Relaxed structures: MgSe0.3125Te0.6875/MgSe on GaSb(001)

Each layer is strained to the substrate's lattice, and an alloy is one quasirandom cell.

Bulk MgSe0.3125Te0.6875, strained in its (001) plane (16 Mg, 5 Se and 11 Te atoms), relaxed in r2SCAN+rVV10:
32
Lattice="8.6394 0 0 0 8.6394 0 0 0 13.0258" pbc="T T T"
Mg 8.638 4.321 0.843
Mg 4.314 4.32 0.861
Mg 0.118 8.638 0.949
Mg 4.198 -0.001 0.967
Te 6.491 4.333 2.55
Te 6.495 8.611 2.55
Te 2.146 4.327 2.553
Se 2.145 8.596 2.553
Mg 2.071 2.03 4.077
Mg 6.622 2.161 4.223
Mg 2.147 6.566 4.177
Mg 6.5 6.46 4.299
Se 0.071 2.166 5.712
Te 4.296 2.17 5.702
Se 0.045 6.464 5.703
Se 4.282 6.466 5.675
Mg 0.007 8.633 7.116
Mg 0.118 4.321 7.201
Mg 4.31 8.517 7.215
Mg 4.203 4.44 7.284
Te 6.506 -0.001 8.848
Se 2.137 4.344 8.834
Te 6.502 4.356 8.839
Te 2.13 8.637 8.869
Mg 2.139 2.298 10.42
Mg 2.138 6.369 10.433
Mg 6.452 2.176 10.538
Mg 6.495 6.507 10.58
Te 0.019 2.139 12.2
Te 4.258 2.139 12.21
Te 0.048 6.503 12.221
Te 4.273 6.502 12.21

A superlattice of the two layers (48 Mg, 33 Se and 15 Te atoms), relaxed in r2SCAN:
96
Lattice="8.6394 0 0 0 8.6394 0 0 0 36.5143" pbc="T T T"
Mg 0.004 4.336 0.748
Mg 4.314 4.319 0.785
Mg 0.097 8.614 0.887
Mg 4.22 8.636 0.927
Te 2.142 4.343 2.469
Te 6.496 4.347 2.47
Se 2.14 8.605 2.478
Te 6.498 8.608 2.518
Mg 2.05 2.049 4.003
Mg 2.153 6.576 4.111
Mg 6.606 2.18 4.155
Mg 6.487 6.454 4.258
Te 4.278 2.177 5.64
Se 0.049 6.466 5.647
Se 4.273 6.461 5.634
Se 0.058 2.171 5.653
Mg 0.017 8.635 7.067
Mg 0.123 4.323 7.153
Mg 4.311 8.523 7.163
Mg 4.199 4.434 7.251
Se 2.135 4.335 8.8
Te 6.505 4.336 8.801
Te 2.137 8.627 8.83
Te 6.509 8.63 8.803
Mg 2.156 2.285 10.388
Mg 2.149 6.358 10.406
Mg 6.472 2.155 10.517
Mg 6.49 6.492 10.537
Te 0.039 2.143 12.18
Te 4.27 2.143 12.184
Te 0.047 6.492 12.182
Te 4.276 6.493 12.185
Mg 4.317 4.317 13.876
Mg 8.638 4.327 13.858
Mg 0.137 8.625 13.938
Mg 4.183 8.638 13.96
Te 6.494 8.612 15.514
Te 2.145 4.342 15.578
Te 6.49 4.349 15.575
Se 2.144 8.606 15.568
Mg 2.042 2.041 17.102
Mg 6.612 2.14 17.206
Mg 2.158 6.585 17.215
Mg 6.481 6.503 17.313
Se 0.036 2.134 18.731
Te 4.297 2.139 18.703
Se 0.025 6.505 18.71
Se 4.295 6.505 18.712
Mg 0.024 4.332 20.145
Mg 4.302 4.43 20.245
Mg 0.006 8.628 20.194
Mg 4.317 8.533 20.291
Se 2.135 4.342 21.65
Se 6.51 4.342 21.608
Se 2.135 8.617 21.671
Se 6.508 8.616 21.657
Mg 6.485 2.171 23.042
Mg 2.158 2.165 23.059
Mg 2.138 6.474 23.106
Mg 6.506 6.467 23.089
Se 4.326 2.163 24.475
Se 8.637 2.162 24.487
Se 4.327 6.475 24.491
Se 8.636 6.475 24.539
Mg 0 0.011 25.931
Mg 4.323 0.004 25.913
Mg 0 4.306 25.936
Mg 4.322 4.314 25.918
Se 2.166 0.003 27.349
Se 6.476 0.003 27.349
Se 2.166 4.315 27.349
Se 6.476 4.315 27.349
Mg 2.162 2.161 28.781
Mg 6.479 2.16 28.778
Mg 2.161 6.476 28.775
Mg 6.48 6.477 28.772
Se 4.323 2.165 30.203
Se 8.638 2.165 30.203
Se 4.323 6.472 30.201
Se 8.638 6.472 30.201
Mg 4.323 0 31.616
Mg 4.33 4.317 31.64
Mg 8.63 4.318 31.644
Mg 8.637 8.638 31.62
Se 2.163 0.002 33.031
Se 6.477 0.002 33.042
Se 2.163 4.314 33.055
Se 6.477 4.314 33.097
Mg 2.163 2.149 34.474
Mg 6.477 2.13 34.51
Mg 2.171 6.487 34.459
Mg 6.47 6.505 34.495
Se 0.017 2.119 35.922
Se 4.302 2.12 35.933
Se 0.018 6.514 35.882
Se 4.303 6.515 35.925
